Relaxed structures from a DFT study of the aqueous cleavage of the Si-O bond of Si(OSiH3)(OH)F-OSiH3 (a cluster model of SiO2) by F⁻; 3 further explicit waters

They can include metastable forms and fragments. Learned potentials proposed many of the starting structures.

The reactants' complex (2 F, 13 H, 6 O and 3 Si atoms, charge -1, singlet), relaxed in B3LYP-D4 in a continuum of water:
24
pbc="F F F"
O -0.461 1.472 1.862
Si -1.468 0.713 0.877
F -2.91 1.388 1.138
O -1.62 -0.861 1.2
Si -1.867 -2.397 0.651
O -1.142 0.894 -0.697
Si -0.906 1.857 -2.014
F 1.91 0.835 1.976
O 1.802 -1.793 1.463
O 1.494 -1.261 -1.329
O 2.56 1.134 -0.527
H 0.535 1.206 1.923
H -3.324 -2.637 0.518
H -1.291 -3.337 1.637
H -1.214 -2.57 -0.668
H -2.167 2.562 -2.344
H 0.16 2.847 -1.727
H -0.499 0.988 -3.14
H 1.851 -0.841 1.723
H 1.67 -1.751 0.493
H 1.815 -0.344 -1.14
H 0.542 -1.167 -1.486
H 2.331 1.084 0.442
H 2.201 1.98 -0.832

The products' complex (2 F, 13 H, 6 O and 3 Si atoms, charge -1, singlet), relaxed in B3LYP-D4 in a continuum of water:
24
pbc="F F F"
O 2.53 -1.841 1.667
Si 1.108 -1.179 1.093
F 0.479 -2.754 0.903
O 0.924 -0.873 -0.555
Si 0.485 -1.86 -1.81
O 0.216 1.71 -0.947
Si 0.424 2.877 0.214
F 1.738 0.421 1.288
O -2.692 -0.903 0.765
O -0.194 -0.805 2.088
O -2.314 0.713 -1.511
H 3.194 -1.177 1.901
H 1.422 -3.002 -1.938
H -0.899 -2.363 -1.664
H 0.567 -1.027 -3.034
H -0.225 2.512 1.497
H -0.251 4.078 -0.337
H 1.854 3.19 0.443
H -1.448 1.154 -1.355
H -0.163 0.101 2.43
H -1.827 -0.89 1.227
H -2.957 1.437 -1.563
H -2.562 -0.331 -0.024
H 0.591 0.809 -0.778

An intermediate (2 F, 13 H, 6 O and 3 Si atoms, charge -1, singlet), relaxed in B3LYP-D4 in a continuum of water:
24
pbc="F F F"
O 1.444 -0.596 -1.136
Si 0.117 -0.864 -0.141
F -0.818 -1.331 -1.551
O -0.157 -2.355 0.546
Si -0.994 -3.69 0.071
O -0.988 0.362 0.167
Si -2.41 0.764 -0.58
F 1.05 -0.377 1.182
O 3.181 1.466 -0.71
O -0.276 2.285 2.036
O 1.61 3.533 0.351
H 1.271 -0.761 -2.074
H -0.854 -4.69 1.158
H -0.444 -4.271 -1.178
H -2.436 -3.396 -0.118
H -2.193 1.197 -1.98
H -2.964 1.904 0.19
H -3.381 -0.354 -0.542
H 2.58 0.692 -0.844
H 3.84 1.161 -0.068
H -0.48 1.518 1.454
H 0.174 1.902 2.803
H 2.157 2.794 0.002
H 0.97 3.105 0.961

A reactant or product on its own (2 F, 4 H, 2 O and 2 Si atoms, singlet), relaxed in B3LYP-D4 in a continuum of water:
10
pbc="F F F"
O -1.799 0.25 1.042
Si -0.204 0.268 1.256
F 0.288 1.692 1.79
F 0.234 -0.749 2.408
O 0.548 -0.094 -0.092
Si 0.784 -0.392 -1.704
H -2.414 0.453 1.764
H -0.52 -0.711 -2.328
H 1.712 -1.537 -1.819
H 1.371 0.819 -2.318
